Relaxed structures: CaZn7O8

Biaxial strain was applied to CaZn7O8 in the (10-10) plane. Positive strain is tensile. Indices refer to the conventional cell of the ordered crystal (P3m1). The atoms and the rest of the lattice relaxed, so that the only stress is the imposed one.

CaZn7O8 (P3m1), relaxed in r2SCAN:
{"group": "P3m1", "cell": {"a": 6.602, "c": 5.25}, "sites": [["Ca", "1a", 0, 0, 0.9971], ["O", "1a", 0, 0, 0.4279], ["O", "1b", "1/3", "2/3", 0.8768], ["O", "3d", 0.0026, 0.5013, 0.3736], ["O", "3d", 0.3608, 0.1804, 0.8703], ["Zn", "1b", "1/3", "2/3", 0.4948], ["Zn", "3d", 0.343, 0.1715, 0.4984], ["Zn", "3d", 0.5001, 0.0002, 0.9939]]}

CaZn7O8 (P3m1), +0.75% biaxial strain in the (10-10) plane, relaxed in r2SCAN:
{"group": "Cm", "cell": {"a": 11.332, "b": 6.652, "c": 5.29, "beta": 90.06}, "sites": [["Ca", "2a", 0.4982, 0.5, 0.0006], ["O", "2a", 0.001, 0.5, 0.6275], ["O", "2a", 0.1685, 0.5, 0.1244], ["O", "2a", 0.1801, 0, 0.1304], ["O", "2a", 0.4988, 0.5, 0.5728], ["O", "4b", 0.2486, 0.2514, 0.6276], ["O", "4b", 0.4108, 0.2286, 0.1309], ["Zn", "2a", 0.0002, 0.5, 0.0052], ["Zn", "2a", 0.1676, 0.5, 0.5046], ["Zn", "2a", 0.1715, 0, 0.5004], ["Zn", "4b", 0.2496, 0.2487, 0.0055], ["Zn", "4b", 0.4148, 0.2422, 0.5004]]}

CaZn7O8 (P3m1), +0.75% biaxial strain in the (10-10) plane, relaxed in PBEsol:
{"group": "Cm", "cell": {"a": 11.302, "b": 6.634, "c": 5.293, "beta": 90.05}, "sites": [["Ca", "2a", 0.4984, 0.5, 0.9992], ["O", "2a", 0.0009, 0.5, 0.6279], ["O", "2a", 0.1685, 0.5, 0.1248], ["O", "2a", 0.1797, 0, 0.1307], ["O", "2a", 0.4988, 0.5, 0.5746], ["O", "4b", 0.2486, 0.2514, 0.628], ["O", "4b", 0.411, 0.2294, 0.1312], ["Zn", "2a", 0.0001, 0.5, 0.0049], ["Zn", "2a", 0.1675, 0.5, 0.5041], ["Zn", "2a", 0.1714, 0, 0.5], ["Zn", "4b", 0.2496, 0.2487, 0.0052], ["Zn", "4b", 0.4148, 0.2425, 0.5]]}

CaZn7O8 (P3m1), +1.5% biaxial strain in the (10-10) plane, relaxed in r2SCAN:
{"group": "Cm", "cell": {"a": 11.228, "b": 6.701, "c": 5.329, "beta": 90.12}, "sites": [["Ca", "2a", 0.4963, 0.5, 0.9985], ["O", "2a", 0.0006, 0.5, 0.6285], ["O", "2a", 0.1704, 0.5, 0.1255], ["O", "2a", 0.1797, 0, 0.131], ["O", "2a", 0.4976, 0.5, 0.5736], ["O", "4b", 0.2479, 0.2509, 0.6288], ["O", "4b", 0.4118, 0.2279, 0.1321], ["Zn", "2a", 0.0006, 0.5, 0.0044], ["Zn", "2a", 0.1685, 0.5, 0.504], ["Zn", "2a", 0.1714, 0, 0.4993], ["Zn", "4b", 0.2491, 0.2475, 0.005], ["Zn", "4b", 0.4153, 0.2418, 0.4992]]}

CaZn7O8 (P3m1), +1.5% biaxial strain in the (10-10) plane, relaxed in PBEsol:
{"group": "Cm", "cell": {"a": 11.2, "b": 6.683, "c": 5.333, "beta": 90.1}, "sites": [["Ca", "2a", 0.4967, 0.5, 0.9971], ["O", "2a", 0.0004, 0.5, 0.6289], ["O", "2a", 0.1703, 0.5, 0.1259], ["O", "2a", 0.1795, 0, 0.1314], ["O", "2a", 0.4976, 0.5, 0.5752], ["O", "4b", 0.2478, 0.2509, 0.6292], ["O", "4b", 0.4121, 0.2288, 0.1323], ["Zn", "2a", 0.0004, 0.5, 0.0041], ["Zn", "2a", 0.1683, 0.5, 0.5035], ["Zn", "2a", 0.1714, 0, 0.4989], ["Zn", "4b", 0.2492, 0.2476, 0.0046], ["Zn", "4b", 0.4153, 0.2421, 0.4989]]}

CaZn7O8 (P3m1), +2.25% biaxial strain in the (10-10) plane, relaxed in r2SCAN:
{"group": "Cm", "cell": {"a": 11.124, "b": 6.751, "c": 5.368, "beta": 90.19}, "sites": [["Ca", "2a", 0.4943, 0.5, 0.9965], ["O", "2a", 0.0003, 0.5, 0.6294], ["O", "2a", 0.1724, 0.5, 0.1265], ["O", "2a", 0.1792, 0, 0.1316], ["O", "2a", 0.4963, 0.5, 0.5743], ["O", "4b", 0.2472, 0.2503, 0.63], ["O", "4b", 0.4128, 0.2271, 0.1332], ["Zn", "2a", 0.001, 0.5, 0.0035], ["Zn", "2a", 0.1695, 0.5, 0.5035], ["Zn", "2a", 0.1714, 0, 0.4982], ["Zn", "4b", 0.2486, 0.2463, 0.0045], ["Zn", "4b", 0.4159, 0.2413, 0.4981]]}

CaZn7O8 (P3m1), +2.25% biaxial strain in the (10-10) plane, relaxed in PBEsol:
{"group": "Cm", "cell": {"a": 11.097, "b": 6.733, "c": 5.372, "beta": 90.17}, "sites": [["Ca", "2a", 0.4948, 0.5, 0.9952], ["O", "2a", 0, 0.5, 0.6298], ["O", "2a", 0.1722, 0.5, 0.1269], ["O", "2a", 0.1791, 0, 0.1319], ["O", "2a", 0.4964, 0.5, 0.5759], ["O", "4b", 0.2471, 0.2504, 0.6304], ["O", "4b", 0.4132, 0.2281, 0.1333], ["Zn", "2a", 0.0008, 0.5, 0.0033], ["Zn", "2a", 0.1692, 0.5, 0.503], ["Zn", "2a", 0.1713, 0, 0.4978], ["Zn", "4b", 0.2488, 0.2465, 0.0041], ["Zn", "4b", 0.4158, 0.2417, 0.4977]]}

CaZn7O8 (P3m1), +2.25% biaxial strain in the (10-10) plane, other dimensions held, relaxed in r2SCAN:
{"group": "Cm", "cell": {"a": 11.435, "b": 6.751, "c": 5.368, "beta": 90.0}, "sites": [["Ca", "2a", 0.002, 0, 0.0007], ["O", "2a", 0.0015, 0, 0.5739], ["O", "2a", 0.3199, 0.5, 0.1306], ["O", "2a", 0.3312, 0, 0.1248], ["O", "2a", 0.4995, 0, 0.6278], ["O", "4b", 0.0889, 0.2713, 0.1312], ["O", "4b", 0.2515, 0.249, 0.628], ["Zn", "2a", 0.0003, 0.5, 0.0053], ["Zn", "2a", 0.3286, 0.5, 0.4991], ["Zn", "2a", 0.3323, 0, 0.5048], ["Zn", "4b", 0.0851, 0.2577, 0.4991], ["Zn", "4b", 0.2502, 0.2523, 0.0055]]}

CaZn7O8 (P3m1), +2.25% biaxial strain in the (10-10) plane, other dimensions held, relaxed in PBEsol:
{"group": "Cm", "cell": {"a": 11.405, "b": 6.733, "c": 5.372, "beta": 90.0}, "sites": [["Ca", "2a", 0.4981, 0.5, 0.0007], ["O", "2a", 0.0004, 0.5, 0.3718], ["O", "2a", 0.1688, 0.5, 0.8749], ["O", "2a", 0.1797, 0, 0.8692], ["O", "2a", 0.4986, 0.5, 0.4243], ["O", "4b", 0.2485, 0.251, 0.3716], ["O", "4b", 0.4114, 0.2296, 0.8686], ["Zn", "2a", 0.1676, 0.5, 0.4955], ["Zn", "2a", 0.1713, 0, 0.5013], ["Zn", "2a", 0.4997, 0, 0.9949], ["Zn", "4b", 0.2499, 0.2477, 0.9948], ["Zn", "4b", 0.4149, 0.2425, 0.5013]]}
